Relaxed structures: amorphous Si19Ge15Sb12Se54

A learned potential made each cell by melting and quenching, and DFT then relaxed it at 0 K.

A cell of the glass, with its volume free (15 Ge, 12 Sb, 54 Se and 19 Si atoms), relaxed in r2SCAN+rVV10:
100
Lattice="14.2168 0 0 0 14.2168 0 0 0 14.2168" pbc="T T T"
Se 0.056 6.994 0.162
Se 5.403 11.949 0.223
Se 4.392 2.07 0.398
Se 0.728 3.137 0.677
Se 7.951 6.537 0.823
Si 4.221 10.073 0.822
Se 11.375 4.899 0.889
Si 12.143 7.071 0.942
Sb 3.673 6.008 1.128
Se 13.298 11.818 1.434
Ge 1.144 5.353 1.577
Si 2.49 2.039 1.714
Se 2.033 14.048 1.737
Ge 13.875 14.137 1.737
Se 2.395 10.509 2.135
Se 7.708 14.132 2.085
Si 6.581 12.146 2.2
Ge 5.07 3.848 2.354
Se 5.418 8.882 2.407
Sb 9.857 12.569 2.411
Se 8.19 10.552 2.458
Se 12.011 7.85 3.114
Sb 12.72 1.317 3.693
Se 3.14 2.926 3.671
Si 4.085 10.307 3.683
Se 0.247 5.292 3.817
Ge 0.458 7.834 3.777
Ge 11.753 5.477 3.93
Se 5.182 12.308 4
Se 8.908 3.178 4.131
Se 8.886 6.804 4.18
Sb 6.54 2.029 4.308
Sb 13.067 11.156 4.757
Sb 1.44 12.558 4.991
Si 8.003 4.94 5.241
Se 2.988 7.125 5.239
Se 5.797 4.438 5.344
Ge 12.18 13.573 5.392
Se 8.396 12.63 5.643
Ge 3.374 9.468 5.851
Sb 0.172 0.71 6.029
Ge 13.868 7.902 6.189
Si 9.765 7.215 6.27
Se 9.523 9.504 6.305
Se 3.687 0.497 6.415
Se 11.935 6.336 6.478
Ge 7.206 0.427 6.578
Si 10.18 13.56 6.673
Se 5.566 9.345 6.905
Ge 1.635 6.846 7.246
Se 9.437 1.36 7.374
Se 8.584 5.61 7.396
Se 1.717 4.395 7.515
Sb 13.401 10.164 7.461
Sb 1.888 11.198 7.509
Ge 5.262 13.184 7.596
Se 12.563 2.854 8.219
Si 9.719 10.452 8.417
Se 11.007 12.337 8.486
Se 5.583 2.771 8.663
Sb 3.787 0.784 8.987
Ge 3.207 7.334 9.11
Si 4.98 8.96 9.067
Si 0.076 4.057 9.152
Se 7.742 11.155 9.348
Se 0.576 13.26 9.298
Ge 11.265 4.689 9.584
Sb 3.604 4.758 9.712
Se 13.375 5.99 9.844
Ge 7.98 0.49 9.864
Se 6.624 7.604 9.932
Se 10.272 8.793 9.902
Se 8.435 3.147 10.208
Se 4.613 10.925 10.258
Ge 12.96 1.4 10.429
Si 8.089 9.239 10.55
Se 1.079 9.669 10.636
Se 0.898 2.674 10.719
Si 6.24 2.768 10.886
Se 2.23 6.575 11.137
Si 0.503 11.891 11.062
Se 9.914 0.2 11.429
Se 6.035 0.797 11.815
Se 11.754 3.395 11.815
Si 2.943 10.383 11.751
Se 12.567 11.557 11.834
Si 9.741 2.354 11.971
Se 5.643 4.717 11.958
Se 9.476 6.096 11.99
Se 2.153 12.336 12.634
Se 7.852 9.616 12.795
Sb 3.327 4.101 13.185
Se 3.662 8.779 13.241
Si 9.06 7.816 13.466
Se 13.026 0.597 13.785
Si 12.25 12.664 13.788
Se 8.672 2.852 13.975
Si 9.341 5.023 14.029
Se 11.071 8.742 14.029
Se 10.024 12.389 14.053

A cell of the glass, with its volume free (15 Ge, 12 Sb, 54 Se and 19 Si atoms), relaxed in r2SCAN+rVV10:
100
Lattice="14.4154 0 0 0 14.4154 0 0 0 14.4154" pbc="T T T"
Se 12.871 9.651 0.004
Ge 9.85 0.631 0.204
Se 8.694 6.234 0.158
Se 2.984 1.714 0.281
Se 1.071 13.148 0.481
Ge 8.162 13.175 0.486
Ge 12.481 12.001 0.883
Se 6.839 2.826 1.11
Ge 6.555 5.258 1.143
Se 3.362 10.389 1.279
Se 1.887 4.96 1.44
Si 4.829 8.629 1.382
Se 6.954 9.428 1.35
Se 12.758 6.279 1.46
Se 9.954 11.595 1.509
Si 1.854 0.435 1.791
Si 12.972 8.534 1.925
Se 11.077 0.711 2.279
Si 0.299 6.076 2.617
Se 7.575 13.683 2.843
Se 0.362 1.701 3.012
Se 0.684 8.34 2.98
Si 9.799 13.396 2.966
Se 10.552 3.938 3.103
Si 1.697 3.544 3.222
Se 4.264 7.563 3.31
Se 3.11 13.678 3.251
Se 11.655 9.293 3.591
Se 3.88 3.045 3.653
Se 7.172 5.237 3.812
Ge 9.628 6.105 3.903
Si 3.562 0.986 4.636
Se 0.419 4.897 4.589
Si 6.135 7.129 4.553
Se 7.735 8.782 4.607
Se 10.735 12.848 5.02
Si 10.219 3.159 5.154
Ge 13.384 8.33 5.165
Se 8.582 1.587 5.476
Se 5.422 0.097 5.566
Se 3.221 10.151 5.654
Se 14.148 10.746 5.659
Se 12.003 1.964 6.013
Si 10.343 0.35 6.237
Se 2.189 1.319 6.439
Se 9.624 5.088 6.351
Si 7.015 9.766 6.543
Se 5.059 6.802 6.563
Se 7.518 11.949 6.68
Si 4.828 9.086 6.912
Si 1.469 10.262 7.127
Si 4.228 0.826 7.357
Sb 12.192 5.343 7.399
Sb 12.433 11.814 7.609
Se 1.102 8.084 7.844
Se 11.707 7.926 7.89
Se 14.232 13.619 7.945
Se 5.44 2.599 8.024
Se 8.091 8.667 8.251
Se 10.259 14.013 8.378
Ge 9.159 11.523 8.469
Se 0.428 4.626 8.768
Se 4.015 13.594 8.923
Si 13.6 8.392 9.085
Se 4.374 9.572 9.073
Sb 8.634 2.835 9.166
Sb 1.52 12.045 9.154
Ge 11.177 3.889 9.435
Sb 13.339 2.304 9.697
Sb 3.715 3.418 9.793
Se 13.389 10.564 9.812
Ge 6.613 9.462 9.97
Se 7.266 11.857 10.301
Sb 7.829 5.218 10.541
Si 0.851 5.757 10.695
Se 2.839 6.869 10.809
Ge 3.962 0.876 10.868
Se 13.558 7.271 11.087
Se 11.067 1.484 11.349
Se 1.58 0.301 11.497
Sb 7.283 1.478 11.492
Sb 5.661 3.858 11.88
Ge 11.3 4.071 11.905
Se 9.498 8.95 11.884
Se 2.826 10.448 12.037
Ge 13.571 3.185 12.215
Sb 7.086 7.954 12.163
Sb 8.709 11.374 12.502
Se 1.081 4.505 12.564
Ge 9.088 4.605 12.896
Se 12.32 12.721 12.866
Sb 2.141 8.119 13.009
Si 11.8 0.464 13.283
Se 4.621 13.282 13.381
Ge 6.53 10.172 13.529
Si 2.497 14.243 13.478
Si 4.258 11.068 13.683
Ge 8.391 2.439 13.786
Se 4.405 7.231 13.996
Se 13.479 1.798 14.124

A cell of the glass, with its volume free (15 Ge, 12 Sb, 54 Se and 19 Si atoms), relaxed in r2SCAN+rVV10:
100
Lattice="14.4123 0 0 0 14.4123 0 0 0 14.4123" pbc="T T T"
Se 2.179 7.726 0.164
Se 3.458 14.218 0.26
Si 8.794 12.824 0.432
Sb 11.919 8.42 0.771
Se 7.324 7.955 0.897
Se 10.965 12.778 1.078
Se 3.2 3.881 1.168
Sb 0.822 10.44 1.328
Sb 13.755 4.809 1.533
Ge 8.977 6.304 1.502
Si 6.068 6.204 1.55
Sb 13.208 1.968 1.773
Se 5.706 11.746 1.997
Si 4.65 13.756 2.147
Se 6.435 0.8 2.372
Sb 10.503 2.704 2.382
Si 7.478 13.159 2.364
Se 7.491 4.731 2.546
Se 13.884 8.521 2.488
Ge 10.752 7.248 2.845
Se 0.117 12.467 2.919
Se 4.558 7.005 3.013
Se 2.853 10.199 2.953
Si 3.457 5.025 3.163
Sb 9.765 9.562 3.648
Sb 11.89 4.936 3.755
Se 1.58 6.013 4.008
Si 2.089 12.081 4.012
Se 3.388 13.988 4.023
Ge 12.158 10.792 4.124
Se 4.558 3.358 4.292
Se 8.267 12.76 4.501
Ge 10.433 1.273 4.694
Se 7.599 8.465 4.825
Se 0.734 2.603 4.933
Sb 11.414 13.255 5.339
Sb 7.9 0.755 5.559
Si 1.051 4.703 5.794
Se 4.85 9.986 5.795
Se 13.831 14.05 5.829
Se 13.271 9.777 6.033
Se 1.736 11.737 6.261
Si 13.632 1.802 6.468
Se 11.451 2.524 6.509
Se 9.254 5.4 6.566
Se 5.477 6.347 6.642
Si 7.728 7.018 6.615
Ge 7.151 10.342 6.57
Se 13.609 5.525 6.709
Sb 4.908 3.726 6.867
Si 3.819 11.464 7.123
Se 2.512 4.998 7.502
Se 5.002 13.386 7.641
Ge 7.756 3.776 7.766
Se 8.617 14.312 7.939
Ge 11.036 13.413 8.043
Si 12.303 10.127 8.062
Se 10.235 11.011 8.203
Se 7.738 8.417 8.435
Se 0.073 2.135 8.539
Se 12.369 7.911 8.713
Ge 0.12 4.678 8.883
Ge 9.004 2.088 9.214
Ge 5.747 6.966 9.167
Se 3.519 10.679 9.256
Se 13.781 11.413 9.313
Si 4.792 12.515 9.748
Se 7.572 5.214 9.901
Se 11.866 4.645 10.035
Se 6.654 1.715 10.153
Sb 12 1.994 10.406
Se 6.863 11.896 10.526
Se 4.032 4.452 10.625
Si 13.152 8.005 10.844
Se 1.002 8.514 10.98
Si 6.18 3.717 11.068
Se 3.795 13.998 11.18
Si 12.625 11.447 11.286
Se 10.888 12.937 11.474
Se 14.156 1.706 11.947
Ge 12.852 5.832 11.889
Se 5.271 7.975 11.932
Se 11.695 9.446 11.873
Si 3.959 6.118 12.224
Se 0.625 4.961 12.422
Si 1.767 6.911 12.442
Se 10.579 2.246 12.649
Si 6.758 12.516 12.728
Se 3.142 10.955 12.838
Se 14.059 12.152 12.918
Si 4.413 12.841 13.077
Se 6.488 3.56 13.317
Se 7.953 14.376 13.362
Ge 12.126 13.492 13.454
Ge 12.558 1.486 13.668
Se 8.055 10.93 13.758
Se 9.732 5.334 13.897
Ge 4.84 5.071 14.229
Ge 12.017 5.884 14.203
Sb 4.389 9.125 14.171

A cell of the glass, with its volume free (15 Ge, 12 Sb, 54 Se and 19 Si atoms), relaxed in r2SCAN+rVV10:
100
Lattice="14.2877 0 0 0 14.2877 0 0 0 14.2877" pbc="T T T"
Si 3.64 5.623 0.048
Sb 6.744 13.587 0.2
Se 11.215 13.618 0.248
Sb 13.969 10.413 1.124
Se 11.854 7.022 1.159
Se 0.82 3.055 1.503
Si 11.002 2.761 1.634
Se 7.755 4.733 1.645
Si 8.671 2.582 1.706
Sb 0.099 7.468 1.76
Si 11.631 0.558 2.114
Se 5.186 2.053 2.222
Se 5.764 10.758 2.159
Se 3.993 5.595 2.342
Si 5.84 4.151 2.702
Ge 13.963 4.8 2.672
Ge 6.895 12.83 2.831
Sb 13.982 14.258 3.03
Ge 2.437 3.52 3.28
Se 11.676 4.225 3.261
Sb 12.087 10.147 3.287
Se 8.121 1.442 3.595
Se 9.053 12.082 3.602
Sb 1.857 10.529 3.808
Ge 10.024 14.248 3.797
Se 6.981 8.025 3.878
Si 5.411 9.706 4.12
Se 3.294 13.772 4.07
Se 3.462 8.555 4.263
Ge 4.141 1.813 4.541
Se 12.785 12.403 4.519
Se 0.982 4.877 4.664
Si 5.389 13.176 4.725
Sb 14.117 8.709 4.824
Se 5.894 4.4 4.986
Sb 13.259 1.81 5.098
Si 6.703 6.514 5.569
Se 5.562 11.19 5.886
Se 6.045 0.567 6.141
Sb 10.898 0.533 6.241
Se 9.736 2.908 6.184
Sb 0.695 11.021 6.414
Se 8.778 6.292 6.509
Se 12.282 5.447 6.661
Ge 8.649 10.151 6.874
Se 2.415 2.433 7.028
Sb 0.399 0.762 7.285
Se 11.164 9.903 7.289
Se 5.445 7.073 7.377
Si 11.126 3.795 7.727
Se 1.254 6.792 7.739
Se 2.701 10.04 7.807
Se 8.77 12.498 7.914
Sb 3.947 0.634 8.093
Se 7.354 2.761 8.433
Si 7.493 6.664 8.409
Ge 12.919 2.402 8.61
Ge 13.512 5.966 8.619
Si 10.706 11.634 8.644
Se 12.63 12.933 8.798
Si 1.519 8.599 9.111
Ge 8.224 8.829 9.119
Ge 5.289 2.447 9.544
Si 7.947 4.643 9.591
Se 13.821 9.59 9.631
Se 10.268 4.651 9.721
Ge 1.897 12.611 9.8
Se 14.056 4.02 9.925
Se 4.302 4.615 9.974
Ge 12.161 0.631 10.126
Ge 12.417 7.703 10.052
Se 2.25 0.947 10.463
Si 10.175 8.653 10.514
Se 2.869 8.149 10.844
Se 6.781 9.581 10.847
Se 10.451 10.986 10.882
Se 4.231 12.198 10.994
Se 10.094 0.696 11.303
Ge 7.891 11.778 11.266
Se 5.829 1.25 11.589
Si 3.885 0.104 11.764
Se 7.576 4.463 11.86
Se 0.821 11.723 11.913
Se 13.588 0.721 12.03
Si 5.321 4.843 12.021
Se 13.086 6.724 12.119
Se 9.61 7.859 12.597
Ge 1.374 8.994 12.632
Si 2.841 11.863 12.901
Si 11.572 1.018 13.036
Se 5.156 6.847 13.143
Si 11.742 8.044 13.413
Se 4.075 3.557 13.478
Se 12.192 10.26 13.536
Se 11.674 3.21 13.792
Se 8.164 11.594 13.777
Se 1.529 6.454 13.931
Se 3.147 13.93 13.885
Se 8.205 1.472 14.084
Se 3.261 10.046 14.075

A cell of the glass, with its volume free (15 Ge, 12 Sb, 54 Se and 19 Si atoms), relaxed in r2SCAN+rVV10:
100
Lattice="14.4382 0 0 0 14.4382 0 0 0 14.4382" pbc="T T T"
Sb 3.11 5.513 0.293
Ge 8.665 7.597 0.377
Se 13.845 2.705 0.459
Se 9.424 13.561 0.472
Sb 12.185 10.304 0.59
Sb 3.055 8.41 0.714
Ge 6.216 8.21 0.762
Si 0.824 0.929 0.967
Se 6.19 10.596 0.978
Se 12.273 5.996 1.258
Ge 10.991 8.035 1.291
Si 14.219 7.095 1.551
Sb 9.643 11.322 1.845
Se 2.544 2.125 1.892
Sb 5.441 4.784 1.967
Si 0.672 3.391 2.23
Se 13.98 13.995 2.325
Se 1.356 5.573 2.485
Se 10.888 1.955 3.062
Sb 5.269 7.383 3.08
Se 14.345 8.639 3.248
Ge 8.121 7.515 3.263
Ge 6 10.958 3.382
Se 3.609 11.35 3.427
Se 7.17 13.054 3.368
Se 10.586 8.703 3.587
Si 12.958 1.154 3.67
Se 8.814 5.151 3.65
Se 10.845 12.468 3.832
Se 5.367 1.642 4.174
Se 14.298 2.891 4.273
Si 4.856 3.885 4.361
Si 12.56 8.052 4.579
Si 8.842 12.782 4.91
Se 2.104 0.087 4.965
Se 12.389 5.794 4.954
Si 10.59 1.591 5.311
Sb 7.086 9.259 5.296
Si 3.105 12.495 5.336
Se 2.921 4.528 5.476
Si 10.107 5.423 5.478
Se 12.499 0.372 5.765
Si 4.101 0.761 5.847
Se 8.76 0.39 6.001
Se 6.325 4.618 6.014
Se 3.24 8.091 6.4
Se 1.364 11.512 6.447
Se 12.752 9.185 6.476
Se 8.395 11.227 6.51
Se 4.941 13.169 6.526
Se 10.377 3.43 6.671
Se 9.311 6.933 6.909
Si 4.423 4.077 7.15
Ge 11.962 7.027 7.576
Ge 5.34 8.365 7.636
Se 3.971 1.931 7.797
Ge 2.24 9.736 7.754
Se 0.226 6.198 8.399
Se 13.326 12.924 8.803
Se 4.318 10.562 8.874
Se 0.071 2.599 8.993
Se 7.261 2.614 8.964
Se 4.408 5.252 9.144
Sb 1.36 13.729 9.418
Ge 13.241 7.965 9.586
Sb 9.135 13.84 9.653
Si 13.851 4.61 9.817
Ge 0.846 9.349 9.799
Si 6.311 4.376 10.106
Se 11.596 4.873 10.091
Se 11.243 10.321 10.492
Se 8.025 5.843 10.585
Si 7.934 1.486 10.821
Se 2.456 7.855 10.774
Si 12.455 12.231 10.756
Se 4.158 14.345 10.86
Si 3.908 9.557 10.974
Ge 1.289 11.54 10.966
Sb 0.293 1.36 11.267
Sb 7.359 12.182 11.279
Se 11.018 13.923 11.573
Se 5.881 8.852 11.707
Sb 12.54 6.61 11.846
Se 0.153 5.024 11.939
Ge 6.299 0.093 11.966
Se 2.393 2.673 12.234
Se 9.337 2.583 12.262
Se 5.826 3.758 12.253
Si 8.02 4.484 12.43
Se 3.125 11.133 12.43
Se 13.881 11.977 12.471
Se 9.09 8.517 12.584
Si 3.417 0.753 12.851
Ge 10.652 10.261 12.858
Ge 9.465 12.425 12.88
Ge 4.827 7.331 13.345
Se 1.765 13.911 13.918
Se 5.332 0.641 14.108
Se 0.573 7.902 14.06
Se 8.832 5.185 14.419

A cell of the glass, with its volume free (15 Ge, 12 Sb, 54 Se and 19 Si atoms), relaxed in r2SCAN+rVV10:
100
Lattice="14.1995 0 0 0 14.1995 0 0 0 14.1995" pbc="T T T"
Sb 8.113 11.556 0.094
Sb 12.761 11.455 0.283
Si 9.951 5.52 0.383
Ge 1.699 9.64 0.769
Se 5.127 13.562 0.872
Se 12.141 1.346 1.168
Sb 10.287 10.029 1.224
Si 4.6 11.309 1.21
Se 6.44 10.051 1.691
Si 12.435 6.054 1.769
Se 2.678 7.588 1.792
Ge 1.521 13.088 1.933
Se 13.14 8.208 2.106
Se 10.324 5.851 2.611
Se 14.156 4.962 2.775
Se 2.971 11.263 2.838
Si 4.63 0.278 2.924
Se 5.567 2.356 2.934
Si 0.795 7.097 2.939
Sb 13.515 11.968 3.016
Sb 9.293 13.069 3.04
Ge 11.854 14.042 3.007
Se 2.401 0.788 3.136
Se 10.059 10.724 3.699
Se 9.045 2.498 3.812
Ge 5.268 8.724 3.922
Se 3.213 5.042 4.146
Se 6.832 6.795 4.102
Se 5.407 13.045 4.586
Si 6.96 2.294 4.759
Se 12.267 1.202 4.946
Se 1.008 7.96 5.043
Ge 3.459 7.193 5.337
Si 10.127 1.542 5.565
Se 6.662 9.991 5.591
Si 6.883 0.148 5.736
Se 9.095 13.529 5.748
Si 7.713 8.005 5.784
Se 9.943 8.095 5.897
Si 2.421 4.502 6.204
Se 6.454 3.836 6.293
Se 0.162 4.284 6.39
Se 3.24 2.312 6.547
Ge 10.616 5.804 6.492
Ge 1.06 1.034 6.634
Ge 13.452 6.558 6.554
Se 2.257 13.145 7.181
Ge 8.583 4.439 7.523
Se 14.179 10.076 7.454
Se 9.953 2.367 7.609
Se 3.265 6.08 7.553
Se 6.823 7.236 7.929
Se 5.939 14.009 7.876
Se 3.894 9.904 8.001
Se 12.587 13.289 8.281
Ge 4.858 2.183 8.515
Se 7.651 10.829 8.536
Ge 0.061 7.914 8.681
Si 5.963 9.289 8.693
Se 0.159 1.926 8.908
Si 12.78 11.077 8.889
Se 10.806 9.996 8.973
Se 10.63 6.051 9.093
Si 2.15 13.225 9.426
Se 9.461 13.466 9.576
Si 7.302 14.052 9.845
Si 14.096 13.965 9.882
Ge 8.529 7.341 10.013
Sb 11.979 8.018 10.224
Se 3.51 0.73 10.308
Sb 3.263 10.96 10.354
Sb 4.226 4.501 10.521
Ge 1.038 9.406 10.525
Se 0.043 5.164 10.732
Se 7.534 1.92 10.766
Se 7.275 5.291 10.836
Si 7.408 10.843 10.815
Sb 1.645 2.953 10.915
Se 3.421 6.898 11.012
Se 6.023 9.024 11.011
Se 13.558 11.158 11.049
Se 11.361 2.278 11.051
Si 9.575 0.919 11.219
Se 6.203 12.737 11.369
Ge 12.981 0.634 11.876
Si 1.515 6.276 12.048
Se 9.235 10.528 12.104
Se 0.6 8.273 12.725
Si 7.455 5.576 13.088
Se 9.362 0.069 13.348
Sb 4.276 3.882 13.401
Sb 1.353 13.241 13.466
Sb 0.498 1.743 13.56
Se 8.859 7.288 13.609
Se 3.679 10.336 13.594
Ge 11.712 13.812 13.724
Se 1.938 4.887 13.838
Se 12.093 5.359 13.815
Se 8.587 3.787 14.025
Se 5.513 6.021 14.165
